Relaxed structures: Fm-3m TaC(100) on I4/mcm Zr2Si(001)

9 cells of TaC(100) on 2 of Zr2Si(001), with [01-1] along [110]; the film is strained by −0.9% and −0.9% in the plane and +0.4% along its normal. The learned potential PET-MAD placed the film on the substrate, for up to three pairs of terminations. DFT then relaxed up to 6 Å on each side of the interface, with the rest of the substrate held and the rest of the film rigid, and the same atoms of each slab alone.

The interface (54 C, 20 Si, 54 Ta and 40 Zr atoms), relaxed in r2SCAN+rVV10:
168
Lattice="6.6193 6.6193 0 -6.6193 6.6193 0 0 0 38.4" pbc="T T F"
Si 0 0.002 6.583
Si -3.312 3.312 6.581
Si 3.307 3.312 6.581
Si 0 6.621 6.583
Zr 1.095 2.215 7.68
Zr -1.098 4.407 7.681
Zr -4.404 5.524 7.684
Zr 2.215 5.524 7.684
Zr -2.214 7.715 7.68
Zr 4.406 7.715 7.68
Zr 1.095 8.834 7.68
Zr -1.098 11.027 7.681
Si -0.001 0.002 9.028
Si -3.309 3.31 9.029
Si 3.31 3.31 9.029
Si -0.001 6.621 9.028
Zr -1.039 2.27 10.31
Zr 1.04 4.349 10.308
Zr -2.271 5.581 10.31
Zr 4.348 5.581 10.31
Zr -4.35 7.659 10.311
Zr 2.269 7.659 10.311
Zr -1.039 8.889 10.31
Zr 1.04 10.968 10.308
Si 0 0 11.65
Si -3.31 3.31 11.65
Si 3.31 3.31 11.65
Si 0 6.619 11.65
Zr 1.041 2.268 12.971
Zr -1.041 4.351 12.971
Zr -4.351 5.578 12.971
Zr 2.268 5.578 12.971
Zr -2.268 7.66 12.971
Zr 4.351 7.661 12.971
Zr 1.041 8.888 12.971
Zr -1.041 10.97 12.971
Si 0 0 14.291
Si -3.31 3.309 14.272
Si 3.31 3.31 14.287
Si 0 6.619 14.291
Zr -1.017 2.292 15.582
Zr 1.065 4.387 15.633
Zr -2.293 5.603 15.581
Zr 4.388 5.554 15.634
Zr 2.292 7.635 15.581
Zr -4.387 7.684 15.633
Zr -1.065 8.851 15.633
Zr 1.016 10.946 15.581
Si -3.31 3.309 16.802
Si 0.001 0.001 16.926
Si 3.309 3.309 16.928
Si 0 6.619 16.926
Zr 1.003 2.634 18.257
Zr -1.39 4.678 18.313
Zr -4.678 5.229 18.313
Zr 2.632 5.616 18.257
Zr -2.633 7.622 18.256
Zr 4.678 8.008 18.314
Zr 1.389 8.56 18.313
Zr -1.003 10.606 18.257
C 3.308 9.928 19.582
C 1.08 3.261 20.542
C -5.488 5.523 20.54
C -1.098 5.485 20.541
C 3.26 5.536 20.542
C -3.264 7.701 20.541
C 5.483 7.714 20.541
C 1.093 7.752 20.541
C -1.084 9.976 20.541
Ta 3.308 3.309 20.711
Ta 1.044 5.517 20.749
Ta 5.515 5.572 20.75
Ta -5.521 7.664 20.749
Ta -1.048 7.72 20.749
Ta -1.097 3.26 20.776
Ta -3.262 5.524 20.775
Ta 3.258 7.714 20.776
Ta 1.093 9.978 20.775
C 3.307 3.309 22.843
C -1.08 3.301 22.899
Ta 1.136 3.299 22.868
Ta -5.465 5.475 22.878
C -3.304 5.541 22.899
Ta -1.146 5.462 22.878
C 1.082 5.528 22.858
Ta 3.297 5.48 22.869
C 5.527 5.535 22.858
C -5.531 7.702 22.858
C -1.086 7.709 22.858
C 3.3 7.696 22.899
Ta -3.302 7.756 22.868
Ta 1.142 7.775 22.878
Ta 5.461 7.762 22.878
Ta -1.14 9.938 22.869
C 1.075 9.936 22.899
Ta 3.307 9.928 22.968
Ta -1.113 3.301 25.08
C 1.094 3.304 25.104
Ta 3.307 3.309 25.063
C -5.526 5.526 25.11
Ta -3.304 5.508 25.08
C -1.095 5.523 25.11
Ta 1.109 5.5 25.078
C 3.303 5.522 25.104
Ta 5.499 5.507 25.078
Ta -5.503 7.73 25.077
C -3.307 7.715 25.104
Ta -1.114 7.737 25.077
C 1.09 7.714 25.11
Ta 3.299 7.729 25.08
C 5.522 7.711 25.11
C -1.099 9.933 25.104
Ta 1.108 9.936 25.08
C 3.307 9.928 25.113
C 1.101 1.102 27.322
C -1.105 3.309 27.322
Ta 1.101 3.309 27.322
C 3.307 3.309 27.322
C -3.312 5.515 27.322
Ta -1.105 5.515 27.322
C 1.101 5.515 27.322
Ta 3.307 5.515 27.322
C 5.514 5.515 27.322
Ta -3.312 7.722 27.322
C -1.105 7.722 27.322
Ta 1.101 7.722 27.322
C 3.307 7.722 27.322
Ta 5.514 7.722 27.322
Ta -1.105 9.928 27.322
C 1.101 9.928 27.322
Ta 3.308 9.928 27.322
Ta 1.101 12.134 27.322
Ta 1.1 1.103 29.499
Ta -1.106 3.309 29.499
Ta 3.307 3.309 29.499
Ta -3.313 5.516 29.499
Ta 1.1 5.516 29.499
Ta 5.513 5.516 29.499
Ta -1.106 7.722 29.499
Ta 3.307 7.722 29.499
Ta 1.1 9.929 29.499
C 1.099 3.309 29.576
C -1.108 5.516 29.576
C 3.305 5.516 29.576
C -3.314 7.722 29.576
C 1.099 7.722 29.576
C 5.512 7.722 29.576
C -1.108 9.929 29.576
C 3.305 9.929 29.576
C 1.099 12.135 29.576
Ta -1.102 1.106 31.639
Ta -3.309 3.313 31.639
Ta 1.104 3.313 31.639
Ta -5.515 5.519 31.639
Ta -1.102 5.519 31.639
Ta 3.311 5.519 31.639
Ta -3.309 7.726 31.639
Ta 1.104 7.726 31.639
Ta -1.102 9.932 31.639
C 1.104 1.105 31.871
C -1.102 3.311 31.871
C 3.311 3.311 31.871
C -3.309 5.518 31.871
C 1.104 5.518 31.871
C 5.517 5.518 31.871
C -1.102 7.724 31.871
C 3.31 7.724 31.871
C 1.104 9.931 31.871

The strained slab of Fm-3m TaC(100) alone (54 C and 54 Ta atoms), relaxed in r2SCAN+rVV10:
108
Lattice="6.6193 6.6193 0 -6.6193 6.6193 0 0 0 25.6" pbc="T T F"
C 1.1 3.307 7.149
C -1.107 5.514 7.149
C 3.306 5.514 7.149
C -3.313 7.72 7.149
C 1.1 7.72 7.149
C 5.513 7.72 7.149
C -1.107 9.927 7.149
C 3.306 9.927 7.149
C 1.1 12.133 7.149
Ta 1.1 1.101 7.365
Ta -1.107 3.307 7.365
Ta 3.306 3.307 7.365
Ta -3.313 5.514 7.365
Ta 1.1 5.514 7.365
Ta 5.513 5.514 7.365
Ta -1.107 7.72 7.365
Ta 3.306 7.72 7.365
Ta 1.1 9.926 7.365
C 1.101 1.101 9.429
C -1.105 3.308 9.429
C 3.308 3.308 9.429
C -3.312 5.514 9.429
C 1.101 5.514 9.428
C 5.514 5.514 9.429
C -1.105 7.721 9.428
C 3.308 7.721 9.429
C 1.101 9.927 9.429
Ta 1.101 3.307 9.528
Ta -1.106 5.514 9.528
Ta 3.307 5.514 9.528
Ta -3.312 7.721 9.527
Ta 1.101 7.72 9.528
Ta 5.514 7.72 9.528
Ta -1.106 9.927 9.528
Ta 3.307 9.927 9.528
Ta 1.101 12.133 9.528
Ta 1.099 1.099 11.646
Ta -1.107 3.306 11.646
Ta 3.305 3.306 11.646
Ta -3.314 5.512 11.647
Ta 1.099 5.512 11.646
Ta 5.512 5.512 11.647
Ta -1.108 7.718 11.646
Ta 3.305 7.718 11.646
Ta 1.099 9.925 11.646
C 1.099 3.306 11.721
C -1.107 5.512 11.721
C 3.306 5.512 11.721
C -3.314 7.719 11.721
C 1.099 7.718 11.721
C 5.512 7.719 11.721
C -1.107 9.925 11.721
C 3.306 9.925 11.721
C 1.099 12.131 11.721
C 1.099 1.1 13.914
C -1.107 3.307 13.914
Ta 1.099 3.307 13.914
C 3.306 3.307 13.914
C -3.313 5.513 13.914
Ta -1.107 5.513 13.914
C 1.099 5.513 13.914
Ta 3.306 5.513 13.914
C 5.512 5.513 13.914
Ta -3.313 7.72 13.914
C -1.107 7.72 13.914
Ta 1.099 7.72 13.914
C 3.306 7.72 13.914
Ta 5.512 7.72 13.914
Ta -1.107 9.926 13.914
C 1.099 9.926 13.914
Ta 3.306 9.926 13.914
Ta 1.099 12.133 13.914
Ta 1.099 1.101 16.091
Ta -1.108 3.308 16.091
Ta 3.305 3.308 16.091
Ta -3.314 5.514 16.091
Ta 1.098 5.514 16.091
Ta 5.511 5.514 16.091
Ta -1.108 7.72 16.091
Ta 3.305 7.72 16.091
Ta 1.098 9.927 16.091
C 1.097 3.307 16.168
C -1.109 5.514 16.168
C 3.304 5.514 16.168
C -3.316 7.72 16.168
C 1.097 7.72 16.168
C 5.51 7.72 16.168
C -1.109 9.927 16.168
C 3.303 9.927 16.168
C 1.097 12.133 16.168
Ta -1.104 1.104 18.232
Ta -3.311 3.311 18.232
Ta 1.102 3.311 18.232
Ta -5.517 5.517 18.232
Ta -1.104 5.517 18.232
Ta 3.309 5.517 18.232
Ta -3.311 7.724 18.232
Ta 1.102 7.724 18.232
Ta -1.104 9.93 18.232
C 1.102 1.103 18.463
C -1.104 3.309 18.463
C 3.309 3.309 18.463
C -3.311 5.516 18.463
C 1.102 5.516 18.463
C 5.515 5.516 18.463
C -1.104 7.722 18.463
C 3.309 7.722 18.463
C 1.102 9.929 18.463

The interface (54 C, 20 Si, 54 Ta and 40 Zr atoms), relaxed in r2SCAN+rVV10:
168
Lattice="6.6193 6.6193 0 -6.6193 6.6193 0 0 0 40.32" pbc="T T F"
Si 0 0.004 7.441
Si 0 6.623 7.441
Zr 1.058 2.231 8.611
Zr -1.068 4.393 8.606
Zr -4.391 5.558 8.61
Zr 2.228 5.558 8.61
Zr -2.226 7.686 8.608
Zr 4.394 7.686 8.608
Zr 1.058 8.851 8.611
Zr -1.068 11.012 8.606
Si -3.309 3.311 9.848
Si 3.31 3.311 9.848
Si -0.001 0.002 9.893
Si -0.001 6.621 9.893
Zr -1.046 2.265 11.163
Zr 1.048 4.356 11.159
Zr -2.265 5.575 11.162
Zr 4.354 5.575 11.162
Zr -4.355 7.668 11.162
Zr 2.264 7.668 11.162
Zr -1.046 8.884 11.163
Zr 1.048 10.975 11.159
Si 0 -0.001 12.528
Si -3.309 3.31 12.484
Si 3.311 3.31 12.484
Si 0 6.619 12.528
Zr 1.041 2.268 13.824
Zr -1.041 4.351 13.824
Zr -4.351 5.578 13.824
Zr 2.268 5.578 13.824
Zr -2.268 7.66 13.824
Zr 4.351 7.661 13.824
Zr 1.041 8.888 13.824
Zr -1.041 10.97 13.824
Si 0 0 15.112
Si -3.309 3.31 15.107
Si 3.31 3.31 15.138
Si 0 6.62 15.112
Zr -1.026 2.29 16.421
Zr -2.291 5.593 16.42
Zr 2.29 7.646 16.421
Zr 1.027 10.948 16.42
Zr 1.074 4.37 16.496
Zr 4.369 5.546 16.496
Zr -4.369 7.694 16.497
Zr -1.074 8.87 16.497
Si 0 0 17.649
Si -3.309 3.309 17.579
Si 0 6.62 17.649
Si 3.309 3.311 17.868
Zr 0.984 2.453 19.178
Zr -1.363 4.479 19.158
Zr -4.477 5.257 19.157
Zr 2.45 5.636 19.179
Zr -2.452 7.605 19.179
Zr 4.479 7.982 19.159
Zr 1.362 8.762 19.159
Zr -0.986 10.789 19.18
Si -6.616 6.62 19.952
Si -0.002 6.621 19.952
C -3.311 3.313 20.844
C 1.098 3.225 21.52
C -1.072 5.485 21.511
C 3.219 5.525 21.521
C -5.482 5.553 21.511
C -3.222 7.722 21.521
C 5.479 7.695 21.516
C 1.07 7.763 21.514
C -1.1 10.023 21.521
Ta -1.104 3.206 21.776
Ta 3.308 3.314 21.76
Ta -3.203 5.521 21.775
Ta 3.201 7.726 21.776
Ta 1.102 10.041 21.776
Ta 1.076 5.373 21.859
Ta 5.367 5.548 21.858
Ta -5.37 7.7 21.859
Ta -1.077 7.874 21.858
C -1.098 3.303 23.921
Ta 1.106 3.293 23.94
C 3.308 3.314 23.896
Ta -5.482 5.507 23.911
C -3.3 5.527 23.921
Ta -1.118 5.485 23.911
Ta 3.288 5.517 23.94
Ta -3.289 7.73 23.94
C 3.297 7.721 23.921
Ta 5.479 7.74 23.911
Ta 1.115 7.762 23.911
C 1.096 9.944 23.921
Ta -1.108 9.955 23.94
C 1.097 1.097 23.962
Ta -3.31 3.315 23.989
C 1.091 5.526 23.962
C 5.52 5.532 23.962
C -1.093 7.722 23.962
Ta 1.101 1.102 26.126
C -3.311 3.314 26.148
Ta -1.1 3.308 26.12
Ta 3.308 3.315 26.118
Ta -3.304 5.527 26.119
Ta 1.097 5.521 26.126
Ta 5.516 5.526 26.126
Ta -1.099 7.726 26.126
Ta 3.303 7.721 26.12
Ta 1.095 9.94 26.12
C -1.106 1.107 26.151
C 1.104 3.307 26.16
C -5.515 5.522 26.151
C -1.103 5.519 26.151
C 3.302 5.519 26.16
C -3.304 7.729 26.16
C 1.101 7.729 26.151
C -1.106 9.94 26.16
Ta -1.104 1.108 28.372
C 1.102 1.108 28.372
Ta -3.311 3.314 28.372
C -1.104 3.314 28.372
Ta 1.102 3.314 28.372
C 3.309 3.314 28.372
Ta -5.517 5.521 28.372
C -3.311 5.521 28.372
Ta -1.104 5.521 28.372
C 1.102 5.521 28.372
Ta 3.309 5.521 28.372
C 5.515 5.521 28.372
Ta -3.311 7.727 28.372
C -1.104 7.727 28.372
Ta 1.102 7.727 28.372
C 3.309 7.727 28.372
Ta -1.104 9.933 28.372
C 1.102 9.933 28.372
Ta 1.101 1.108 30.549
Ta -1.105 3.315 30.549
Ta 3.308 3.315 30.549
Ta -3.311 5.521 30.549
Ta 1.101 5.521 30.549
Ta 5.514 5.521 30.549
Ta -1.105 7.728 30.549
Ta 3.308 7.728 30.549
Ta 1.101 9.934 30.549
C -1.107 1.108 30.626
C -3.313 3.315 30.626
C 1.1 3.314 30.626
C -5.519 5.521 30.626
C -1.107 5.521 30.626
C 3.306 5.521 30.626
C -3.313 7.727 30.626
C 1.1 7.727 30.626
C -1.106 9.934 30.626
Ta -1.101 1.112 32.69
Ta -3.308 3.318 32.69
Ta 1.105 3.318 32.69
Ta -5.514 5.524 32.69
Ta -1.101 5.524 32.69
Ta 3.312 5.524 32.69
Ta -3.308 7.731 32.69
Ta 1.105 7.731 32.69
Ta -1.101 9.937 32.69
C 1.105 1.11 32.922
C -1.101 3.317 32.922
C 3.312 3.317 32.922
C -3.308 5.523 32.922
C 1.105 5.523 32.922
C 5.518 5.523 32.922
C -1.101 7.729 32.922
C 3.312 7.729 32.922
C 1.105 9.936 32.922

The interface (54 C, 20 Si, 54 Ta and 40 Zr atoms), relaxed in r2SCAN+rVV10:
168
Lattice="6.6193 6.6193 0 -6.6193 6.6193 0 0 0 38.4" pbc="T T F"
Zr -1.043 2.27 6.874
Zr 1.043 4.351 6.872
Zr -2.27 5.579 6.875
Zr 4.349 5.579 6.875
Zr -4.357 7.665 6.874
Zr 2.263 7.665 6.874
Zr -1.043 8.889 6.874
Zr 1.043 10.971 6.872
Si 0.001 0 8.096
Si -3.31 3.311 8.094
Si 3.309 3.311 8.094
Si 0.001 6.619 8.096
Zr 1.056 2.255 9.377
Zr -1.056 4.367 9.379
Zr -4.364 5.563 9.378
Zr 2.255 5.563 9.378
Zr -2.254 7.677 9.377
Zr 4.365 7.677 9.377
Zr 1.056 8.874 9.377
Zr -1.056 10.986 9.379
Si 0.001 0 10.72
Si -3.308 3.309 10.72
Si 0.001 6.619 10.72
Si -3.308 9.928 10.72
Zr -1.041 2.268 12.052
Zr 1.041 4.351 12.052
Zr -2.268 5.578 12.052
Zr 4.351 5.578 12.052
Zr -4.351 7.66 12.052
Zr 2.268 7.66 12.052
Zr -1.041 8.888 12.052
Zr 1.041 10.97 12.052
Si 0 0 13.373
Si -3.31 3.31 13.373
Si 3.31 3.31 13.373
Si 0 6.619 13.373
Zr 1.049 8.88 14.632
Zr -1.049 10.977 14.632
Zr 2.237 5.546 14.682
Zr -4.335 5.594 14.722
Zr -2.285 7.644 14.722
Zr 4.382 7.692 14.682
Zr 1.037 2.273 14.764
Zr -1.037 4.346 14.765
Si 0.03 0.06 15.983
Si -3.25 3.34 15.983
Si 3.249 3.279 15.983
Si -0.03 6.559 15.983
Zr 4.352 5.577 17.052
Zr 2.269 7.66 17.052
Zr -1.027 8.903 17.107
Zr 1.026 10.956 17.107
Zr -1.089 2.221 17.597
Zr 1.088 4.398 17.596
Zr -2.185 5.495 17.804
Zr -4.435 7.744 17.804
Si 0.155 6.997 18.489
Si 2.932 9.774 18.49
Si -2.932 10.085 18.491
Si -0.155 12.861 18.491
C 0 3.311 19.459
C -2.214 5.524 20.21
C -4.407 7.717 20.21
Ta -4.409 5.522 20.338
C 2.188 5.5 20.343
Ta -2.213 7.718 20.338
C 0.016 7.692 20.338
C 4.43 7.742 20.342
C -2.239 9.947 20.339
C 2.237 9.914 20.339
C -0.018 12.168 20.34
Ta 4.36 5.57 20.431
Ta 2.257 7.673 20.432
Ta 0 9.929 20.431
Ta -0.003 1.215 20.496
Ta -2.098 3.31 20.497
Ta 2.096 3.313 20.496
Ta 0.001 5.408 20.497
C -4.389 5.542 22.523
C -2.232 7.699 22.523
C -0.002 9.93 22.546
C 0.003 1.075 22.63
C -2.237 3.315 22.63
C 2.235 3.307 22.63
Ta -2.182 5.491 22.57
C -0.006 5.547 22.63
Ta 2.16 5.472 22.631
C 4.388 5.542 22.568
C 2.229 7.7 22.569
Ta -4.441 7.75 22.57
Ta -0.007 7.76 22.589
Ta 4.457 7.769 22.631
Ta -2.172 9.923 22.588
Ta 2.169 9.937 22.589
Ta 0.006 12.101 22.588
Ta 0 3.311 22.701
Ta 0.005 1.112 24.797
Ta -2.2 3.316 24.797
Ta 2.196 3.305 24.797
Ta -4.435 5.497 24.797
C -2.223 5.532 24.821
Ta -0.007 5.509 24.797
C 2.218 5.531 24.847
Ta 4.435 5.494 24.797
C -4.399 7.709 24.82
Ta -2.188 7.744 24.797
C -0.004 7.714 24.83
Ta 2.181 7.748 24.797
C 4.399 7.711 24.846
C -2.217 9.928 24.83
Ta -0.001 9.929 24.755
C 2.214 9.933 24.83
C 0.001 12.145 24.83
C -0.002 3.31 24.851
C -0.001 1.105 27.05
C -2.207 3.312 27.05
Ta -0.001 3.312 27.05
C 2.205 3.312 27.05
C -4.414 5.518 27.05
Ta -2.207 5.518 27.05
C -0.001 5.518 27.05
Ta 2.205 5.518 27.05
C 4.412 5.518 27.05
Ta -4.414 7.725 27.05
C -2.207 7.725 27.05
Ta -0.001 7.725 27.05
C 2.205 7.725 27.05
Ta 4.412 7.725 27.05
Ta -2.207 9.931 27.05
C -0.001 9.931 27.05
Ta 2.205 9.931 27.05
Ta -0.001 12.138 27.05
Ta -0.002 1.106 29.227
Ta -2.208 3.313 29.227
Ta 2.205 3.313 29.227
Ta -4.415 5.519 29.227
Ta -0.002 5.519 29.227
Ta 4.411 5.519 29.227
Ta -2.208 7.725 29.227
Ta 2.205 7.725 29.227
Ta -0.002 9.932 29.227
C -0.003 3.312 29.303
C -2.21 5.519 29.303
C 2.203 5.519 29.303
C -4.416 7.725 29.303
C -0.003 7.725 29.303
C 4.41 7.725 29.303
C -2.21 9.932 29.303
C 2.203 9.932 29.303
C -0.003 12.138 29.303
Ta 0.002 3.316 31.367
Ta -2.204 5.522 31.367
Ta 2.208 5.522 31.367
Ta -4.411 7.729 31.367
Ta 0.002 7.729 31.367
Ta 4.415 7.729 31.367
Ta -2.204 9.935 31.367
Ta 2.208 9.935 31.367
Ta 0.002 12.142 31.367
C 0.002 1.108 31.599
C -2.204 3.314 31.599
C 2.208 3.314 31.599
C -4.411 5.521 31.599
C 0.002 5.521 31.599
C 4.415 5.521 31.599
C -2.204 7.727 31.599
C 2.208 7.727 31.599
C 0.002 9.934 31.599
